Relaxed structures: amorphous SiO2/HfO2 with an oxide layer of 75% La and 25% Cs

Each slab has the added oxide between SiO2 below and HfO2 above. Learned potentials melted, quenched and relaxed it. DFT then relaxed only its middle, for up to 12 steps.

A slab (Cs2Hf24La6O106Si24), relaxed in r2SCAN:
162
Lattice="10.5 0 0 0 10.5 0 0 0 30" pbc="T T F"
O 6.726 3.791 5.231
O 4.233 2.712 5.301
O 1.91 1.123 5.69
O 9.252 4.657 5.727
Si 5.255 3.833 5.916
O 4.84 5.424 5.895
O 0.233 6.815 6.044
O 0.331 9.541 6.066
Si 3.357 1.663 6.217
Si 7.985 3.82 6.259
O 4.16 0.255 6.445
O 8.543 8.26 6.519
O 8.288 2.269 6.577
Si 10.364 5.351 6.682
Si 10.164 8.204 6.679
Si 1.011 0.326 6.792
O 1.026 4.237 6.825
O 6.202 9.382 6.918
O 4.175 7.852 7.051
Si 4.406 6.244 7.26
Si 4.647 9.438 7.298
O 10.489 1.35 7.497
O 2.946 2.609 7.498
O 5.408 3.419 7.513
O 7.623 4.59 7.649
Si 7.622 9.087 7.572
O 3.037 5.492 7.651
Si 8.918 1.454 7.815
Si 2.288 4.052 7.826
O 8.337 10.475 7.909
O 1.908 10.267 8.016
O 9.9 5.67 8.214
O 10.433 8.205 8.293
Si 6.268 4.406 8.502
O 5.475 5.844 8.469
O 4.267 9.809 8.839
O 7.386 8.302 8.957
O 8.599 2.178 9.213
Si 10.288 6.881 9.22
O 1.894 3.997 9.39
Si 2.806 10.394 9.372
O 6.512 3.721 9.932
O 2.958 1.245 10.141
O 8.945 6.917 10.249
O 0.952 7.05 10.325
Si 8.398 8.458 10.277
Si 7.534 2.509 10.373
O 2.114 9.315 10.403
O 9.838 9.237 10.554
O 6.76 1.112 10.676
Si 0.812 8.587 10.974
Cs 4.596 7.399 11.258
La 2.033 2.857 11.432
O 7.416 9.051 11.415
O 8.278 3.05 11.685
Si 6.983 0.072 11.916
O 0.083 1.849 12.236
O 5.535 10.298 12.549
O 0.825 8.419 12.575
O 8.149 0.702 12.842
Si 9.111 2.092 12.788
O 3.668 1.718 13.13
Cs 8.79 5.838 13.077
O 3.064 9.558 13.114
O 2.723 4.349 13.308
Si 4.163 0.219 13.354
O 2.788 7.043 13.734
Si 1.999 8.483 13.731
O 9.012 2.875 14.166
Si 2.278 5.54 14.29
O 0.719 5.74 14.61
O 5.534 8.112 14.732
O 4.55 0.156 14.944
La 4.112 2.935 15.235
O 1.372 8.858 15.154
O 5.924 4.554 15.272
O 3.118 5.326 15.706
Si 5.284 9.39 15.674
La 7.924 3.65 16.005
O 6.759 9.915 16.148
La 5.122 6.436 16.232
O 6.126 1.971 16.478
La 0.486 0.152 16.596
La 0.463 6.858 16.636
O 8.649 1.418 16.846
O 2.833 1.886 16.838
Si 7.112 0.788 16.911
O 9.03 5.481 16.935
O 4.347 8.842 16.891
O 9.654 8.837 17.003
O 1.852 10.037 18.328
O 7.196 0.358 18.501
O 2.209 7.014 18.537
O 7.478 3.614 18.6
O 4.698 3.756 18.637
O 7.517 7.129 18.609
Hf 3.423 2.073 18.704
O 2.183 3.834 18.726
O 4.757 6.952 18.702
O 9.968 3.53 18.758
Hf 3.497 8.859 18.833
O 4.442 0.217 18.852
O 9.87 0.198 18.855
O 10.041 7.049 18.869
Hf 8.809 8.746 18.884
Hf 8.702 5.349 18.975
Hf 8.712 1.927 19.138
Hf 3.392 5.373 19.219
O 1.962 1.736 20.088
Hf 0.89 0.008 20.218
Hf 5.955 0.185 20.23
Hf 0.833 3.606 20.242
Hf 6.082 3.632 20.213
Hf 6.167 7.178 20.197
Hf 0.943 7.134 20.32
O 7.233 9.003 20.272
O 7.212 5.388 20.421
O 7.246 1.882 20.514
O 2.09 8.826 20.486
O 4.735 8.834 20.592
O 9.998 8.834 20.646
O 10.014 1.897 20.744
O 4.723 1.988 20.655
O 4.723 5.344 20.74
O 9.983 5.305 20.673
O 2.018 5.419 20.665
O 0.634 0.121 22.357
O 5.884 0.126 22.355
O 0.638 3.63 22.36
O 5.888 3.632 22.359
O 0.635 7.12 22.361
O 5.887 7.122 22.361
O 8.607 0.124 22.548
O 3.355 0.118 22.553
O 3.36 3.623 22.56
O 8.609 3.624 22.553
O 3.358 7.12 22.56
O 8.608 7.123 22.557
Hf 4.469 1.87 22.841
Hf 9.722 1.874 22.839
Hf 4.475 5.372 22.847
Hf 9.724 5.373 22.843
Hf 4.47 8.87 22.843
Hf 9.721 8.873 22.84
Hf 1.883 0.116 23.944
Hf 7.135 0.123 23.939
Hf 1.886 3.62 23.947
Hf 7.136 3.622 23.943
Hf 1.884 7.118 23.948
Hf 7.136 7.123 23.946
O 0.588 1.874 24.313
O 5.839 1.876 24.313
O 0.591 5.373 24.321
O 5.842 5.376 24.323
O 0.587 8.87 24.316
O 5.84 8.877 24.314
O 3.028 1.865 24.366
O 8.28 1.87 24.364
O 3.034 5.368 24.373
O 8.283 5.371 24.367
O 3.029 8.87 24.371
O 8.28 8.876 24.365

A slab (Cs2Hf24La6O106Si24), relaxed in r2SCAN:
162
Lattice="10.5 0 0 0 10.5 0 0 0 30" pbc="T T F"
O 2.177 1.953 5.117
O 4.917 3.121 5.378
O 10.025 1.533 5.534
O 7.594 2.522 5.631
O 1.139 9.95 5.636
O 7.888 10.375 5.763
Si 1.027 1.058 5.895
Si 3.613 2.255 5.889
O 4.228 0.771 6.063
Si 8.544 1.323 6.179
Si 6.32 3.353 6.215
O 6.665 4.953 6.223
O 7.317 7.693 6.161
O 0.892 7.412 6.375
O 9.104 5.886 6.496
O 3.289 8.769 6.514
O 0.946 4.78 6.717
Si 1.653 8.799 6.684
Si 7.544 6.204 6.803
Si 7.343 9.203 6.764
Si 0.102 6.146 7.025
Si 4.272 9.977 7.033
O 3.107 3.1 7.189
O 5.803 9.532 7.155
O 1.308 1.248 7.5
O 6.145 2.661 7.694
Si 2.081 4.221 7.725
O 8.712 1.345 7.824
O 8.376 9.32 8.044
O 3.034 5.487 8.08
O 1.35 9.315 8.225
O 3.615 0.023 8.418
O 7.179 6.339 8.382
Si 2.012 0.276 8.612
O 10.498 6.438 8.605
Si 8.544 0.18 8.948
O 1.206 4.058 9.125
Si 5.875 3.034 9.278
O 4.661 4.112 9.504
Si 3.833 5.52 9.512
O 9.946 10.437 9.64
Si 0.877 5.566 9.772
Si 6.649 6.908 9.805
O 1.636 1.017 10.036
O 7.313 3.382 10.029
O 5.056 6.472 9.967
O 6.389 8.486 9.959
O 7.47 0.202 10.131
O 5.27 1.781 10.056
O 2.445 5.85 10.397
Si 0.13 0.869 10.721
O 7.842 6.51 10.828
O 9.625 2.15 11.004
O 10.36 5.533 11.021
Si 6.629 9.627 11.064
Si 8.119 2.821 11.383
O 10.053 8.088 11.446
Si 9.272 6.655 11.618
O 5.306 10.386 11.644
Si 5.493 1.511 11.652
O 0.348 0.068 12.091
O 7.09 1.731 12.06
O 2.174 8.53 12.073
Cs 2.019 3.257 12.285
Si 0.663 8.944 12.339
O 7.293 9.003 12.406
O 4.684 2.519 12.568
O 8.291 3.879 12.552
O 9.041 6.402 13.177
O 5.95 6.862 13.464
La 3.513 7.699 13.741
La 5.678 4.316 13.844
Si 6.656 8.283 13.792
O 3.702 5.38 13.925
O 0.346 8.814 13.916
O 5.427 9.162 14.445
Cs 8.889 0.58 14.53
La 9.559 4.284 14.574
O 0.776 5.998 14.742
Hf 9.739 7.421 14.851
O 7.865 8.335 14.859
O 0.779 2.851 15.341
O 4.783 3.251 15.642
La 2.505 4.632 15.822
O 8.187 3.127 15.921
O 3.157 8.472 16.125
O 1.151 0.383 16.162
O 8.938 6.015 16.151
O 10.308 8.225 16.629
Si 1.025 1.916 16.677
La 5.227 9.445 16.826
Hf 1.523 9.127 17.034
O 2.333 2.606 17.367
O 0.824 4.971 17.523
O 4.025 0.73 17.578
Hf 4.793 2.757 17.559
O 10.232 1.902 17.769
Hf 10.018 6.394 17.84
O 6.766 1.4 17.89
Hf 8.22 2.971 17.855
O 3.86 4.568 17.864
O 6.41 4.012 18.05
O 1.347 7.499 18.445
O 5.545 7.46 18.364
O 8.72 4.842 18.562
Hf 6.899 5.892 18.628
O 8.369 7.377 18.723
O 1.575 10.244 18.773
La 2.182 4.406 19.239
O 5.237 9.99 19.349
O 8.707 10.085 19.258
Hf 3.383 0.563 19.581
Hf 6.984 0.49 19.725
Hf 10.404 0.75 19.66
O 4.719 2.221 19.755
O 8.562 2.088 19.864
O 1.589 2.028 20.021
Hf 5.164 8.085 20.298
Hf 1.627 7.944 20.358
Hf 8.821 8.262 20.446
O 3.302 9.083 20.445
O 6.508 6.23 20.501
O 3.13 6.364 20.533
O 10.333 6.559 20.491
O 0.072 9.28 20.664
O 6.938 8.98 20.764
O 10.298 3.809 21.428
O 3.233 3.769 21.484
O 6.779 3.752 21.459
O 6.732 1.23 21.629
O 3.35 1.164 21.662
O 10.237 1.274 21.68
Hf 5.008 2.775 21.821
Hf 8.532 2.825 21.871
Hf 1.491 2.765 21.967
O 1.506 7.22 22.28
O 5.008 7.219 22.274
O 8.52 7.216 22.279
Hf 3.278 5.686 22.477
Hf 6.783 5.683 22.477
Hf 10.278 5.682 22.479
O 5.016 9.792 22.945
O 1.527 4.697 22.976
O 5.028 4.699 22.974
O 8.527 4.693 22.984
O 1.511 9.79 22.957
O 8.511 9.786 22.959
Hf 3.258 0.391 23.494
Hf 6.759 0.391 23.505
Hf 10.257 0.389 23.504
O 1.517 1.727 23.659
O 5.015 1.727 23.661
O 8.518 1.723 23.677
Hf 1.514 8.122 24.085
Hf 5.014 8.127 24.08
Hf 8.517 8.119 24.087
O 3.267 6.872 24.218
O 6.768 6.874 24.215
O 10.268 6.868 24.224
O 3.27 9.313 24.797
O 6.757 9.312 24.805
O 10.263 9.309 24.805

A slab (Cs2Hf24La6O106Si24), relaxed in r2SCAN:
162
Lattice="10.5 0 0 0 10.5 0 0 0 29" pbc="T T F"
O 7.251 0.693 5.033
O 4.544 0.043 5.117
O 0.292 7.362 5.064
O 9.718 9.804 5.149
O 1.915 9.595 5.189
O 3.735 7.748 5.258
O 5.562 2.706 5.507
O 0.119 4.393 5.482
Si 0.486 8.895 5.633
Si 3.477 9.357 5.639
Si 5.759 1.071 5.67
Si 8.717 0.44 5.765
O 9.642 1.796 5.763
O 4.323 5.068 5.763
Si 0.344 5.976 5.96
Si 3.5 6.407 6.22
Si 5.507 4.121 6.379
O 1.92 6.02 6.438
Si 10.071 3.192 6.476
O 6.832 5.11 6.511
O 9.479 6.137 6.89
O 8.721 3.647 7.241
O 8.28 10.356 7.237
O 5.866 0.78 7.267
O 0.529 8.757 7.268
O 3.595 9.379 7.267
Si 8.234 5.179 7.378
O 4.152 6.838 7.647
O 0.654 3.058 7.692
O 6.113 8.684 7.653
O 5.189 3.599 7.887
Si 6.819 10.139 7.92
O 2.976 2.005 8.084
Si 4.563 8.34 8.071
O 0.574 0.648 8.264
Si 1.416 1.986 8.574
Si 0.458 9.596 8.64
O 7.826 5.572 8.847
Si 4.138 2.851 8.855
O 9.496 9.408 9.35
O 6.876 0.099 9.459
O 4.569 8.277 9.699
O 4.855 1.769 9.823
O 3.457 3.924 9.867
O 1.511 9.214 9.879
O 1.335 2.455 10.104
Si 6.271 1.278 10.367
Si 7.946 6.038 10.358
O 9.02 7.209 10.521
O 7.153 2.603 10.586
O 6.516 6.648 10.757
Si 9.103 8.788 10.781
Si 2.219 3.58 10.892
Si 5.077 7.385 10.987
O 1.303 4.902 11.141
O 8.459 4.784 11.259
O 7.766 9.327 11.474
Si 1.427 9.471 11.538
Si 8.164 3.205 11.738
O 4.142 6.349 11.714
O 10.268 9.216 11.829
O 5.973 0.661 11.862
O 9.389 2.227 11.943
O 1.758 0.429 12.037
O 5.362 8.556 12.157
O 2.673 3.037 12.324
Si 6.496 9.697 12.371
Si 0.925 5.308 12.661
O 10.319 6.485 12.705
O 1.931 8.427 12.705
La 4.932 3.017 13.066
O 7.357 3.539 13.109
La 0.504 1.767 13.45
O 0.191 4.169 13.585
O 2.129 5.713 13.659
O 8.568 7.923 13.811
Hf 0.151 8.24 13.87
La 8.539 5.484 13.964
La 4.101 6.883 14.001
O 6.782 9.818 13.952
O 4.987 4.793 14.597
Si 7.459 8.578 14.811
O 0.025 10.032 14.782
O 4.56 2.126 14.975
O 6.356 7.429 15.114
O 0.257 7.134 15.451
Hf 1.331 5.24 15.596
O 9.543 1.853 15.772
Cs 3.163 10.214 15.81
O 2.466 3.664 15.901
O 9.671 4.752 15.861
O 2.904 6.643 16.036
Hf 4.437 3.671 16.219
O 8.148 9.036 16.177
Hf 9.627 0.025 16.623
O 6.624 3.042 16.665
Hf 8.613 3.316 16.773
O 0.864 0.233 17.583
O 1.219 5.47 17.617
La 6.263 7.126 17.642
O 4.636 5.4 17.698
O 7.895 5.431 17.723
O 4.984 0.231 17.848
O 8.001 0.801 17.864
La 9.915 6.84 17.874
O 4.37 2.901 18.207
Hf 2.825 6.623 18.153
Hf 6.154 1.776 18.256
O 4.202 8.113 18.379
O 9.521 9.09 18.409
O 9.144 3.213 18.604
O 1.453 7.982 18.768
Cs 1.422 2.957 19.106
O 6.681 8.668 19.261
Hf 1.025 9.833 19.375
Hf 4.812 4.45 19.543
Hf 4.756 9.674 19.48
Hf 8.139 10.049 19.525
Hf 8.091 4.593 19.605
O 6.488 3.218 19.651
O 2.871 0.056 19.891
O 3.125 5.604 19.898
O 6.339 0.581 20.028
O 6.322 5.771 19.956
O 9.613 5.842 19.98
O 9.93 0.439 20.097
O 1.129 4.479 21.669
O 4.628 4.477 21.667
O 8.126 4.48 21.67
O 1.13 9.73 21.666
O 4.627 9.726 21.668
O 8.126 9.729 21.665
O 1.129 1.756 21.862
O 4.627 1.753 21.862
O 8.127 1.756 21.861
O 1.127 7.005 21.86
O 4.627 7.002 21.862
O 8.127 7.004 21.861
Hf 9.877 0.642 22.149
Hf 2.877 0.639 22.153
Hf 6.377 0.639 22.152
Hf 2.876 5.888 22.15
Hf 6.376 5.888 22.153
Hf 9.876 5.89 22.153
Hf 1.128 8.475 23.249
Hf 8.128 8.475 23.249
Hf 1.129 3.225 23.253
Hf 4.628 3.224 23.251
Hf 8.128 3.224 23.253
Hf 4.628 8.472 23.251
O 2.878 4.516 23.624
O 6.375 4.515 23.625
O 9.877 4.518 23.626
O 2.877 9.765 23.625
O 6.378 9.766 23.624
O 9.877 9.768 23.619
O 2.877 2.075 23.68
O 6.378 2.075 23.678
O 9.877 2.076 23.677
O 2.876 7.324 23.675
O 6.377 7.325 23.678
O 9.877 7.327 23.677

A slab (Cs2Hf24La6O106Si24), relaxed in r2SCAN:
162
Lattice="10.5 0 0 0 10.5 0 0 0 30" pbc="T T F"
O 6.674 5.241 5.388
O 9.338 4.465 5.528
O 5.724 2.921 5.632
O 8.583 6.984 5.617
O 5.652 0.36 5.761
O 3.814 4.537 5.843
O 0.932 2.723 5.904
O 0.122 8.522 5.859
O 7.84 9.416 5.856
Si 8.158 5.497 6.017
O 5.369 8.294 6.008
O 1.144 0.239 6.102
Si 5.435 4.437 6.086
O 3.397 1.702 6.195
O 3.029 6.829 6.224
Si 9.041 8.372 6.273
Si 5.002 1.686 6.378
Si 6.322 9.556 6.422
Si 0.051 3.935 6.482
Si 1.845 1.586 6.605
O 1.177 5.092 6.704
O 2.973 9.179 6.749
Si 1.333 9.261 6.706
Si 2.759 5.348 6.805
Si 4.019 7.942 6.84
O 5.596 4.886 7.649
O 8.157 5.403 7.645
O 5.412 1.902 7.923
O 9.838 3.473 7.877
O 8.956 8.503 7.895
O 6.14 9.698 8.039
O 1.737 1.59 8.224
O 4.577 7.365 8.276
O 0.969 8.95 8.263
O 3.217 5.222 8.388
Si 8.679 4.283 8.695
Si 4.744 5.787 8.702
Si 9.995 9.21 8.908
O 9.903 0.354 8.957
O 7.448 3.324 9.153
Si 0.638 1.328 9.429
Si 6.065 2.398 9.351
Si 6.66 9.835 9.612
O 9.382 5.28 9.84
O 6.299 0.897 10.019
O 5.541 5.753 10.036
O 8.192 9.547 9.961
O 10.183 8.055 10.167
O 10.381 2.501 10.309
O 5.175 3.308 10.325
O 1.494 0.568 10.628
Si 9.443 6.645 10.714
O 5.893 8.771 10.676
Cs 2.883 8.004 10.99
O 7.95 7.069 11.127
Si 5.327 4.823 11.372
Si 9.622 2.31 11.77
O 3.755 4.758 11.793
Si 6.543 7.654 11.793
O 8.502 1.192 11.896
O 10.321 6.539 12.108
Si 1.756 1.095 12.166
O 2.816 2.316 12.192
O 5.575 6.455 12.235
La 9.056 9.496 12.204
O 9.106 3.761 12.297
O 6.42 4.03 12.304
O 1.281 4.444 12.557
Si 2.796 3.865 12.71
O 0.324 1.677 12.766
Cs 5.536 1.025 12.905
O 7.105 8.565 13.035
O 2.179 10.354 13.062
Si 7.772 4.183 13.175
Si 0.767 5.844 13.243
O 2.092 6.694 13.681
O 7.853 5.624 13.848
O 3.243 3.964 14.256
O 7.736 3.087 14.376
O 9.784 8.833 14.364
O 0.083 5.529 14.685
La 1.062 10.102 15.093
La 8.463 7.234 15.315
Hf 2.863 5.696 15.353
La 9.921 3.413 15.567
O 1.021 1.761 15.891
La 6.192 3.908 16.02
O 4.682 5.672 16.01
O 5.3 1.674 16.124
O 2.845 10.041 16.484
O 8.149 1.744 16.691
O 8.243 4.92 16.671
O 7.619 9.199 16.737
O 2.364 4.376 16.806
Hf 6.625 0.407 16.931
O 2.539 7.067 16.982
La 2.974 1.974 17.154
Hf 3.346 8.76 17.887
O 9.133 7.153 18.01
O 4.993 10.169 18.102
O 10.097 3.543 18.178
O 4.733 3.801 18.188
Hf 3.451 5.434 18.224
O 10.002 0.069 18.258
O 4.611 7.162 18.412
Hf 8.926 1.878 18.555
Hf 8.736 5.246 18.632
Hf 8.706 8.957 18.686
O 7.376 0.507 18.876
O 7.546 3.266 19.059
O 2.08 9.349 19.213
O 1.734 1.843 19.317
O 2.103 4.917 19.524
O 6.991 5.639 19.49
O 7.056 8.662 19.785
Hf 0.743 0.07 19.933
Hf 5.798 3.7 19.903
Hf 0.771 3.61 19.966
Hf 5.76 7.12 20.019
Hf 5.743 10.411 19.979
O 5.02 1.819 20.319
O 9.807 5.043 20.343
O 9.861 1.813 20.411
O 4.623 5.341 20.401
O 9.809 9.091 20.368
O 4.577 8.847 20.469
O 0.599 0.077 22.073
O 5.847 0.069 22.069
O 0.592 3.586 22.07
O 5.841 3.572 22.064
O 0.6 7.091 22.081
O 5.849 7.067 22.072
O 3.318 0.075 22.265
O 8.568 0.076 22.269
O 3.312 3.575 22.257
O 8.564 3.581 22.264
O 3.318 7.078 22.268
O 8.57 7.08 22.276
Hf 4.428 1.826 22.546
Hf 4.432 5.324 22.547
Hf 9.678 1.83 22.55
Hf 9.682 5.33 22.56
Hf 4.434 8.826 22.552
Hf 9.686 8.83 22.564
Hf 1.845 0.079 23.658
Hf 7.094 0.073 23.657
Hf 1.844 3.579 23.653
Hf 7.09 3.574 23.652
Hf 1.85 7.08 23.663
Hf 7.095 7.073 23.66
O 0.544 1.838 24.024
O 5.793 1.825 24.022
O 0.551 5.334 24.034
O 5.797 5.318 24.026
O 0.55 8.838 24.044
O 5.798 8.822 24.03
O 2.988 1.829 24.075
O 8.235 1.827 24.075
O 2.994 5.325 24.075
O 8.24 5.323 24.084
O 2.993 8.83 24.081
O 8.24 8.827 24.087

A slab (Cs2Hf24La6O106Si24), relaxed in r2SCAN:
162
Lattice="10.5 0 0 0 10.5 0 0 0 30" pbc="T T F"
O 9.456 5.36 5.411
O 6.75 5.894 5.433
O 4.896 7.964 5.407
O 4.37 0.25 5.708
O 0.571 7.324 5.708
O 1.628 4.806 5.794
O 2.514 9.02 5.809
O 4.18 5.397 5.865
Si 5.356 6.507 6.026
Si 0.357 5.767 6.147
Si 4.083 9.208 6.132
O 6.089 2.103 6.174
O 3.513 2.834 6.153
Si 8.049 5.33 6.238
O 0.042 10.028 6.162
Si 1.043 8.726 6.368
Si 4.574 1.642 6.526
Si 3.06 4.377 6.466
O 7.927 3.803 6.746
O 8.487 1.21 6.943
Si 7.349 2.369 7.155
Si 9.803 0.37 7.366
O 8.207 6.273 7.559
O 5.62 6.753 7.609
O 4.476 9.098 7.712
O 0.142 5.611 7.768
O 1.114 8.47 7.96
O 4.504 1.344 8.13
O 0.369 1.413 8.07
O 2.906 4.525 8.089
Si 4.758 7.742 8.546
O 9.441 9.755 8.494
O 6.78 2.412 8.691
Si 9.351 6.058 8.673
O 3.315 7.041 8.713
Si 0.017 8.71 9.118
Si 2.864 5.591 9.331
Si 5.444 1.728 9.388
O 9.594 7.443 9.472
Si 0.712 1.738 9.604
O 0.892 3.294 9.845
O 9.376 4.961 9.862
O 2.062 0.911 10.003
O 5.353 8.193 9.969
O 1.431 5.772 10.075
O 5.694 0.327 10.161
O 0.956 9.028 10.403
O 9.99 1.16 10.506
O 4.951 2.77 10.498
O 3.873 5.084 10.492
Si 0.369 4.635 10.602
Si 5.127 9.507 10.908
Si 1.981 10.155 11.018
O 3.51 9.639 11.292
Si 4.094 3.785 11.473
Cs 7.771 3.559 11.755
Si 9.964 0.675 12.072
O 2.836 3.109 12.132
O 8.723 10.1 12.138
O 0.194 4.575 12.166
O 6.105 9.256 12.172
O 1.05 0.098 12.316
O 5.121 4.337 12.655
O 9.751 1.918 13.004
Si 7.301 10.021 12.976
Cs 0.066 7.431 13.145
O 6.683 1.043 13.221
La 1.209 2.808 13.809
Si 5.157 4.489 14.285
O 7.626 9.315 14.366
Si 6.389 1.534 14.743
O 6.103 3.171 14.832
O 3.671 4.319 14.929
O 5.826 5.827 14.851
O 10.465 0.198 15.053
O 5.152 0.798 15.466
O 2.377 1.526 15.493
O 7.726 1.257 15.624
O 10.42 3.45 15.816
O 9.171 7.792 15.827
O 1.81 8.464 15.904
Hf 8.887 9.921 15.931
O 1.106 5.837 15.966
La 3.413 6.643 16.272
Hf 1.479 10.38 16.293
La 6.966 7.12 16.613
O 4.923 8.479 16.555
La 3.81 2.783 16.761
Si 0.655 4.494 16.802
La 8.189 3.173 16.979
Hf 0.175 7.488 17.118
Hf 5.625 10.206 17.162
O 7.377 9.461 17.255
O 10.403 9.514 17.378
O 4.675 5.161 17.58
O 1.872 3.883 17.714
O 9.952 5.105 17.726
O 5.836 1.838 17.86
O 7.327 5.308 18.047
O 2.401 0.441 18.108
O 9.184 1.567 18.142
O 1.919 7.003 18.24
O 9.243 7.317 18.683
O 5.595 7.262 19.031
O 5.329 10.228 19.18
Hf 5.654 5.271 19.261
O 7.813 3.514 19.599
Hf 9.016 5.198 19.596
O 4.631 3.482 19.686
Hf 5.59 1.711 19.837
Hf 9.172 2.013 20.003
O 10.371 3.671 20.03
Hf 2.095 10.396 19.979
Hf 2.102 7.245 20.131
La 2.196 3.504 20.179
O 0.68 8.893 20.174
O 3.385 8.799 20.28
Hf 9.246 8.184 20.434
Hf 5.567 8.648 20.366
O 7.494 8.97 20.422
O 0.532 1.126 20.602
O 3.653 1.192 20.624
O 3.649 6.004 20.587
O 7.355 1.198 20.672
O 7.593 6.229 20.653
O 0.218 6.345 20.656
O 2.094 4.787 22.262
O 5.601 4.788 22.264
O 9.095 4.784 22.266
O 2.094 10.037 22.262
O 5.604 10.037 22.263
O 9.095 10.035 22.266
O 2.093 2.06 22.455
O 5.596 2.062 22.457
O 9.093 2.06 22.463
O 2.096 7.311 22.454
O 5.598 7.312 22.458
O 9.096 7.31 22.46
Hf 0.343 0.945 22.749
Hf 3.846 0.948 22.746
Hf 0.345 6.196 22.748
Hf 3.846 6.197 22.746
Hf 7.347 6.195 22.75
Hf 7.345 0.944 22.751
Hf 2.095 3.531 23.844
Hf 5.596 3.531 23.846
Hf 9.095 3.531 23.849
Hf 2.097 8.781 23.845
Hf 5.599 8.781 23.847
Hf 9.098 8.78 23.849
O 0.344 4.823 24.22
O 3.844 4.824 24.216
O 7.345 4.821 24.223
O 0.346 10.073 24.221
O 3.847 10.074 24.215
O 7.346 10.071 24.225
O 0.346 2.383 24.273
O 3.844 2.383 24.27
O 7.343 2.381 24.276
O 0.349 7.633 24.272
O 3.847 7.633 24.271
O 7.347 7.63 24.276

A slab (Cs2Hf24La6O106Si24), relaxed in r2SCAN:
162
Lattice="10.5 0 0 0 10.5 0 0 0 30" pbc="T T F"
O 3.771 7.743 5.462
O 9.585 5.311 5.566
O 9.933 0.17 5.74
O 9.465 2.635 5.689
O 1.26 6.575 5.739
O 5.697 9.625 5.743
O 1.648 9.165 5.84
O 7.476 1.032 6.103
O 9.752 8.157 6.119
O 6.062 6.858 6.233
Si 2.315 7.725 6.158
Si 5.131 8.196 6.249
Si 10.224 6.617 6.304
O 4.958 1.707 6.439
Si 9.016 1.282 6.456
Si 9.757 3.975 6.494
Si 0.182 9.459 6.456
Si 6.038 0.501 6.566
O 5.662 4.224 6.807
O 0.708 3.971 7.211
Si 4.71 3.021 7.377
O 3.136 3.356 7.405
Si 5.891 5.716 7.407
O 8.655 4.036 7.682
O 2.402 7.455 7.768
O 4.741 8.423 7.82
O 9.818 6.382 7.875
O 0.458 9.829 8.032
O 6.136 0.165 8.125
O 9.345 1.273 8.077
Si 1.774 3.389 8.276
O 4.539 5.926 8.299
O 7.151 5.95 8.396
Si 8.667 5.42 8.516
Si 3.788 7.325 8.575
O 1.317 1.88 8.707
Si 0.189 0.711 8.866
O 5.104 2.772 8.922
Si 6.228 0.208 9.756
O 2.102 4.03 9.764
O 9.194 5.493 10.05
O 7.538 9.826 9.996
O 3.568 7.381 10.162
O 10.143 0.265 10.322
O 9.277 8.164 10.325
Si 5.638 2.974 10.429
O 1.014 7.031 10.358
O 4.907 10.087 10.528
O 6.507 1.583 10.571
Si 9.958 6.763 10.787
Si 8.946 9.7 10.785
O 6.423 4.197 10.981
Si 2.25 7.779 11.051
O 4.171 2.793 11.162
Si 2.778 3.593 11.213
Cs 6.496 6.946 11.244
O 2.476 9.38 11.22
Si 3.921 9.913 11.82
O 3.177 4.955 12.022
O 1.822 2.617 12.112
O 9.737 6.492 12.338
O 8.745 9.9 12.35
O 2.247 7.29 12.59
O 3.57 0.677 12.738
O 4.682 8.835 12.82
Si 2.839 5.944 13.257
Si 2.44 1.686 13.371
La 9.376 1.082 13.741
Cs 5.918 3.831 13.852
O 4.243 6.496 13.974
O 1.188 0.881 14.058
O 1.744 5.293 14.214
Si 4.536 8.117 14.299
O 3.171 2.655 14.417
La 9.96 6.035 14.478
O 8.804 3.025 14.797
O 3.338 8.817 15.128
O 5.812 8.307 15.329
O 8.898 10.071 15.451
O 8.696 7.315 15.931
La 2.155 3.841 16.058
O 0.881 7.207 16.156
La 0.916 9.854 16.262
O 10.279 4.801 16.545
Hf 7.649 9.029 16.536
O 2.92 0.572 16.742
Hf 8.866 3.38 16.71
O 7.283 4.585 16.66
O 3.197 5.899 16.892
Hf 4.26 9.502 16.858
O 6.044 10.491 16.851
O 10.134 1.612 17.051
Si 2.065 6.981 17.28
Hf 9.639 6.656 17.716
O 2.5 8.508 17.669
La 5.854 5.932 17.811
O 10.202 8.651 18.044
O 1.787 3.027 18.143
O 5.061 8.081 18.095
O 7.799 7.539 18.234
O 8.074 10.216 18.312
O 7.917 2.319 18.392
O 4.713 2.412 18.369
Hf 2.805 1.383 18.632
O 1.122 6.533 18.585
Hf 6.253 0.927 18.751
Hf 9.708 0.925 18.93
O 4.266 10.398 18.933
O 1.206 0.151 18.975
O 9.217 4.889 18.973
O 3.449 4.998 19.648
O 6.329 4.686 19.676
Hf 0.867 8.665 19.819
La 1.23 4.45 19.898
Hf 8.016 3.637 19.986
Hf 4.722 8.688 20.026
Hf 8.071 8.718 19.971
Hf 4.636 3.578 20.069
O 6.406 10 20.155
O 9.709 9.967 20.343
O 9.751 2.383 20.351
O 9.797 7.429 20.437
O 2.799 8.015 20.433
O 6.384 2.215 20.481
O 2.963 2.281 20.485
O 6.326 7.505 20.507
O 1.082 3.484 22.119
O 4.588 3.484 22.113
O 8.086 3.485 22.116
O 1.087 8.735 22.13
O 4.589 8.736 22.13
O 8.091 8.738 22.131
O 1.087 0.958 22.317
O 4.587 0.956 22.316
O 8.087 0.957 22.324
O 1.088 6.209 22.317
O 4.588 6.21 22.313
O 8.088 6.212 22.318
Hf 2.837 2.074 22.6
Hf 6.337 2.072 22.601
Hf 9.836 2.075 22.605
Hf 2.838 7.326 22.61
Hf 6.338 7.327 22.61
Hf 9.838 7.328 22.612
Hf 1.087 4.738 23.704
Hf 4.587 4.737 23.698
Hf 8.085 4.736 23.702
Hf 1.087 9.991 23.712
Hf 4.586 9.991 23.713
Hf 8.087 9.989 23.716
O 2.837 0.641 24.134
O 6.334 0.638 24.137
O 9.838 0.64 24.138
O 2.838 3.445 24.069
O 6.336 3.443 24.07
O 9.833 3.445 24.077
O 2.839 5.885 24.131
O 6.335 5.884 24.131
O 9.837 5.885 24.131
O 2.837 8.697 24.084
O 6.338 8.695 24.085
O 9.84 8.697 24.087
